Relaxed surfaces of CmTi2O6 (C2/m)

Miller indices refer to the conventional cell with roughly a = 9.8 Å, b = 3.7 Å, c = 6.9 Å, beta = 119.0°. A slab's termination, or an adsorbate's site, needn't be the most stable one. Unless it was free, the lattice is the bulk crystal's, which may come from another functional.

A (10-1) slab with H added as an adsorbate (Cm12HO72Ti24, net moment 73 μB), relaxed in r2SCAN with the first 36 atoms held:
109
Lattice="9.6438 0 0 3.5644 13.5284 0 0 0 24.3466" pbc="T T F"
O 6.714 0.708 6.371
O 5.195 4.089 6.369
O 3.676 7.471 6.371
O 11.799 10.854 6.369
O 3.845 1.48 6.709
O 2.327 4.862 6.706
O 10.452 8.245 6.708
O 8.931 11.628 6.71
Ti 5.115 0.004 7.125
O 9.348 1.914 7.082
Ti 3.592 3.386 7.124
O 7.828 5.296 7.081
Ti 2.074 6.768 7.124
O 6.309 8.679 7.083
Ti 10.199 10.15 7.125
O 4.79 12.059 7.081
Cm 1.633 0.602 7.645
Cm 9.756 3.986 7.644
Cm 8.236 7.368 7.645
Cm 6.718 10.75 7.647
Ti 7.679 1.143 7.81
Ti 6.157 4.523 7.808
Ti 4.639 7.906 7.811
Ti 3.119 11.289 7.808
O 1.979 2.671 8.048
O 10.104 6.053 8.049
O 8.585 9.434 8.049
O 7.065 12.817 8.052
O 7.262 2.981 8.269
O 5.744 6.362 8.27
O 4.223 9.744 8.269
O 12.347 13.126 8.267
O 5.952 0.398 8.66
O 4.429 3.781 8.657
O 2.911 7.162 8.659
O 11.036 10.543 8.658
O 1.257 0.424 9.82
O 9.375 3.829 9.823
O 7.858 7.197 9.82
O 6.333 10.573 9.822
O 8.074 1.287 9.997
O 6.539 4.664 10.007
O 5.019 8.046 10
O 3.501 11.425 10.003
Ti 7.596 3.101 10.375
Ti 6.07 6.482 10.37
Ti 4.549 9.863 10.378
Ti 12.678 13.249 10.374
O 3.635 1.556 10.659
O 2.119 4.936 10.665
O 10.24 8.317 10.652
O 8.715 11.699 10.653
Cm 5.573 0.271 10.934
Cm 4.071 3.658 10.934
Cm 2.536 7.036 10.922
Cm 10.663 10.421 10.911
O 6.005 2.367 11.192
O 4.483 5.764 11.217
O 2.96 9.135 11.21
O 11.081 12.52 11.187
Ti 2.04 0.83 11.475
Ti 10.164 4.209 11.482
Ti 8.64 7.592 11.474
Ti 7.117 10.976 11.472
O 1.545 2.64 11.839
O 8.193 9.419 11.844
O 6.648 12.784 11.848
O 9.687 6.04 11.868
O 0.256 0.113 12.023
O 8.392 3.484 12.026
O 6.86 6.882 12.018
O 5.342 10.244 12.03
O 5.202 0.135 13.204
O 3.668 3.459 13.18
O 2.177 6.921 13.192
O 10.297 10.328 13.194
O 2.36 0.943 13.575
O 10.5 4.345 13.588
O 8.936 7.747 13.604
O 7.437 11.064 13.577
O 7.649 1.216 13.795
O 6.106 4.452 13.755
O 3.096 11.414 13.786
O 4.694 8.005 13.908
Ti 1.955 2.785 14.046
Ti 10.063 6.173 14.045
Ti 8.654 9.61 13.987
Ti 7.027 12.927 14.052
Cm 7.982 3.29 14.199
Cm 6.438 6.606 14.184
Cm 4.936 10.127 14.221
Cm 13.1 13.482 14.207
Ti 6.046 0.505 14.749
Ti 4.56 3.843 14.694
O 8.381 5.399 14.739
Ti 3.024 7.271 14.719
Ti 11.169 10.701 14.746
O 9.915 2.012 14.769
O 5.374 12.204 14.797
O 4.259 5.77 15.101
O 6.972 8.915 15.147
O 2.766 9.215 15.134
O 5.786 2.35 15.22
O 10.909 12.57 15.198
O 2.915 3.182 15.478
O 11.04 6.605 15.476
O 9.562 9.992 15.483
O 8.007 13.305 15.491
H 7.309 9.078 16.034

A (10-1) slab with H added as an adsorbate (Cm12HO72Ti24, net moment 73 μB), relaxed in r2SCAN with the first 36 atoms held:
109
Lattice="9.6438 0 0 3.5644 13.5284 0 0 0 24.3466" pbc="T T F"
O 6.714 0.708 6.371
O 5.195 4.089 6.369
O 3.676 7.471 6.371
O 11.799 10.854 6.369
O 3.845 1.48 6.709
O 2.327 4.862 6.706
O 10.452 8.245 6.708
O 8.931 11.628 6.71
Ti 5.115 0.004 7.125
O 9.348 1.914 7.082
Ti 3.592 3.386 7.124
O 7.828 5.296 7.081
Ti 2.074 6.768 7.124
O 6.309 8.679 7.083
Ti 10.199 10.15 7.125
O 4.79 12.059 7.081
Cm 1.633 0.602 7.645
Cm 9.756 3.986 7.644
Cm 8.236 7.368 7.645
Cm 6.718 10.75 7.647
Ti 7.679 1.143 7.81
Ti 6.157 4.523 7.808
Ti 4.639 7.906 7.811
Ti 3.119 11.289 7.808
O 1.979 2.671 8.048
O 10.104 6.053 8.049
O 8.585 9.434 8.049
O 7.065 12.817 8.052
O 7.262 2.981 8.269
O 5.744 6.362 8.27
O 4.223 9.744 8.269
O 12.347 13.126 8.267
O 5.952 0.398 8.66
O 4.429 3.781 8.657
O 2.911 7.162 8.659
O 11.036 10.543 8.658
O 1.259 0.428 9.821
O 9.374 3.818 9.819
O 7.862 7.191 9.814
O 6.336 10.582 9.819
O 8.08 1.289 9.997
O 6.523 4.657 10.018
O 5.034 8.054 9.991
O 3.496 11.425 10.002
Ti 7.589 3.094 10.385
Ti 6.068 6.486 10.373
Ti 4.552 9.864 10.377
Ti 12.675 13.244 10.375
O 10.25 8.319 10.638
O 8.73 11.672 10.641
O 3.62 1.562 10.668
O 2.137 4.892 10.67
Cm 5.559 0.251 10.917
Cm 4.099 3.668 10.943
Cm 2.536 7.03 10.928
Cm 10.684 10.421 10.927
O 6.006 2.354 11.204
O 4.482 5.792 11.213
O 2.969 9.136 11.197
O 11.081 12.532 11.208
Ti 2.063 0.794 11.467
Ti 10.164 4.226 11.459
Ti 8.652 7.595 11.453
Ti 7.139 10.948 11.468
O 9.714 6.035 11.817
O 8.171 9.393 11.838
O 6.684 12.78 11.843
O 1.519 2.609 11.926
O 0.272 0.068 12.019
O 8.382 3.491 12.028
O 6.876 6.878 12.016
O 5.359 10.244 12.027
O 5.234 0.139 13.193
O 3.685 3.527 13.232
O 2.15 6.965 13.2
O 10.287 10.237 13.185
O 10.497 4.362 13.54
O 2.372 0.921 13.572
O 8.958 7.691 13.585
O 7.481 11.088 13.584
O 6.163 4.624 13.711
O 4.641 7.97 13.785
O 3.092 11.23 13.79
O 7.714 1.244 13.88
Ti 1.847 2.738 13.951
Ti 10.098 6.172 14.041
Ti 7.048 12.91 14.046
Ti 8.578 9.538 14.063
Cm 8.03 3.333 14.219
Cm 6.523 6.718 14.192
Cm 4.974 10.05 14.203
Cm 13.088 13.41 14.191
Ti 4.664 3.955 14.648
Ti 6.072 0.509 14.719
Ti 3.029 7.286 14.737
Ti 11.181 10.638 14.686
O 10.03 2.14 14.84
O 8.419 5.409 14.788
O 6.89 8.776 14.792
O 5.384 12.14 14.761
O 5.832 2.463 15.147
O 10.868 12.54 15.103
O 4.363 5.791 15.17
O 2.778 9.102 15.214
O 2.94 3.208 15.531
O 11.095 6.502 15.485
O 9.541 9.931 15.486
O 8.014 13.373 15.482
H 2.618 3.114 16.429

A (10-1) slab with H added as an adsorbate (Cm12HO72Ti24, net moment 73 μB), relaxed in r2SCAN with the first 36 atoms held:
109
Lattice="9.6438 0 0 3.5644 13.5284 0 0 0 24.3466" pbc="T T F"
O 6.714 0.708 6.371
O 5.195 4.089 6.369
O 3.676 7.471 6.371
O 11.799 10.854 6.369
O 3.845 1.48 6.709
O 2.327 4.862 6.706
O 10.452 8.245 6.708
O 8.931 11.628 6.71
Ti 5.115 0.004 7.125
O 9.348 1.914 7.082
Ti 3.592 3.386 7.124
O 7.828 5.296 7.081
Ti 2.074 6.768 7.124
O 6.309 8.679 7.083
Ti 10.199 10.15 7.125
O 4.79 12.059 7.081
Cm 1.633 0.602 7.645
Cm 9.756 3.986 7.644
Cm 8.236 7.368 7.645
Cm 6.718 10.75 7.647
Ti 7.679 1.143 7.81
Ti 6.157 4.523 7.808
Ti 4.639 7.906 7.811
Ti 3.119 11.289 7.808
O 1.979 2.671 8.048
O 10.104 6.053 8.049
O 8.585 9.434 8.049
O 7.065 12.817 8.052
O 7.262 2.981 8.269
O 5.744 6.362 8.27
O 4.223 9.744 8.269
O 12.347 13.126 8.267
O 5.952 0.398 8.66
O 4.429 3.781 8.657
O 2.911 7.162 8.659
O 11.036 10.543 8.658
O 1.247 0.437 9.824
O 9.371 3.809 9.814
O 7.859 7.187 9.821
O 6.327 10.583 9.823
O 8.07 1.28 10.01
O 6.535 4.668 10.013
O 5.034 8.055 9.998
O 3.494 11.42 10.005
Ti 7.59 3.099 10.378
Ti 6.074 6.488 10.382
Ti 4.546 9.859 10.389
Ti 12.685 13.242 10.379
O 3.628 1.562 10.646
O 2.122 4.914 10.635
O 10.242 8.326 10.629
O 8.726 11.694 10.618
Cm 5.571 0.269 10.906
Cm 4.072 3.662 10.929
Cm 2.519 7.022 10.916
Cm 10.665 10.424 10.924
O 6 2.369 11.191
O 4.481 5.778 11.207
O 2.959 9.123 11.21
O 11.087 12.522 11.217
Ti 2.048 0.837 11.48
Ti 10.17 4.203 11.462
Ti 8.663 7.603 11.461
Ti 7.137 10.98 11.454
O 9.724 6.042 11.818
O 8.194 9.425 11.83
O 6.696 12.799 11.832
O 1.534 2.628 11.854
O 0.286 0.037 12.034
O 8.376 3.512 12.023
O 6.863 6.915 12.04
O 5.349 10.261 12.038
O 5.236 0.179 13.169
O 3.714 3.52 13.174
O 2.252 6.818 13.198
O 10.259 10.413 13.204
O 10.483 4.346 13.539
O 9.074 7.749 13.529
O 2.401 0.967 13.557
O 7.444 11.091 13.586
O 7.699 1.268 13.838
O 6.166 4.652 13.814
Ti 10.084 6.159 14.015
Ti 8.588 9.551 14.021
Ti 7.087 12.981 14.001
Ti 1.9 2.777 14.086
O 4.555 8.138 14.063
O 3.136 11.114 14.131
Cm 8.052 3.356 14.214
Cm 6.489 6.696 14.211
Cm 5.137 10.164 14.239
Cm 13.074 13.444 14.213
Ti 6.057 0.589 14.708
Ti 4.524 3.86 14.713
O 5.436 12.225 14.741
O 9.986 2.13 14.839
O 8.433 5.467 14.765
Ti 3.045 7.133 14.757
O 6.968 8.73 14.765
Ti 11.066 10.785 14.758
O 5.818 2.458 15.145
O 10.835 12.623 15.147
O 4.284 5.768 15.165
O 2.949 3.219 15.493
O 11.049 6.518 15.491
O 2.384 8.994 15.528
O 9.489 9.95 15.502
O 8.024 13.411 15.459
H 11.31 8.663 16.089

A (10-1) slab (Cm12O72Ti24, net moment 72 μB), relaxed in r2SCAN with the first 36 atoms held:
108
Lattice="9.6438 0 0 3.5644 13.5284 0 0 0 24.3466" pbc="T T F"
O 6.714 0.708 6.371
O 5.195 4.089 6.369
O 3.676 7.471 6.371
O 11.799 10.854 6.369
O 3.845 1.48 6.709
O 2.327 4.862 6.706
O 10.452 8.245 6.708
O 8.931 11.628 6.71
Ti 5.115 0.004 7.125
O 9.348 1.914 7.082
Ti 3.592 3.386 7.124
O 7.828 5.296 7.081
Ti 2.074 6.768 7.124
O 6.309 8.679 7.083
Ti 10.199 10.15 7.125
O 4.79 12.059 7.081
Cm 1.633 0.602 7.645
Cm 9.756 3.986 7.644
Cm 8.236 7.368 7.645
Cm 6.718 10.75 7.647
Ti 7.679 1.143 7.81
Ti 6.157 4.523 7.808
Ti 4.639 7.906 7.811
Ti 3.119 11.289 7.808
O 1.979 2.671 8.048
O 10.104 6.053 8.049
O 8.585 9.434 8.049
O 7.065 12.817 8.052
O 7.262 2.981 8.269
O 5.744 6.362 8.27
O 4.223 9.744 8.269
O 12.347 13.126 8.267
O 5.952 0.398 8.66
O 4.429 3.781 8.657
O 2.911 7.162 8.659
O 11.036 10.543 8.658
O 1.255 0.428 9.821
O 9.377 3.812 9.821
O 7.858 7.191 9.821
O 6.337 10.575 9.822
O 8.068 1.285 10.001
O 6.54 4.664 10.005
O 5.025 8.049 10.001
O 3.504 11.43 10.001
Ti 7.592 3.101 10.376
Ti 6.073 6.484 10.376
Ti 4.551 9.866 10.376
Ti 12.677 13.248 10.376
O 3.639 1.556 10.648
O 2.116 4.932 10.647
O 10.24 8.315 10.645
O 8.724 11.696 10.647
Cm 5.578 0.271 10.924
Cm 4.064 3.657 10.923
Cm 2.535 7.035 10.923
Cm 10.663 10.419 10.923
O 6.004 2.371 11.203
O 4.479 5.759 11.199
O 2.958 9.139 11.197
O 11.086 12.523 11.2
Ti 2.047 0.827 11.47
Ti 10.17 4.207 11.471
Ti 8.65 7.59 11.472
Ti 7.13 10.972 11.471
O 1.571 2.643 11.847
O 9.702 6.028 11.845
O 8.18 9.408 11.844
O 6.663 12.791 11.842
O 0.262 0.115 12.027
O 8.384 3.502 12.026
O 6.863 6.882 12.026
O 5.342 10.264 12.027
O 5.213 0.142 13.191
O 3.692 3.525 13.188
O 2.172 6.911 13.19
O 10.296 10.293 13.191
O 2.376 0.946 13.576
O 10.498 4.329 13.578
O 8.978 7.711 13.576
O 7.457 11.092 13.578
O 7.661 1.262 13.802
O 6.141 4.642 13.803
O 4.621 8.027 13.805
O 3.101 11.407 13.803
Ti 1.959 2.784 14.037
Ti 10.084 6.168 14.038
Ti 8.566 9.551 14.037
Ti 7.047 12.933 14.037
Cm 8.009 3.326 14.204
Cm 6.488 6.708 14.204
Cm 4.97 10.091 14.205
Cm 13.093 13.471 14.203
Ti 6.047 0.54 14.724
Ti 4.525 3.921 14.722
Ti 3.005 7.305 14.724
Ti 11.13 10.687 14.725
O 9.938 2.01 14.768
O 8.417 5.396 14.769
O 6.898 8.779 14.77
O 5.378 12.161 14.768
O 5.791 2.45 15.141
O 4.27 5.831 15.14
O 2.751 9.214 15.142
O 10.875 12.597 15.141
O 2.922 3.222 15.476
O 11.045 6.607 15.477
O 9.527 9.986 15.478
O 8.006 13.371 15.478
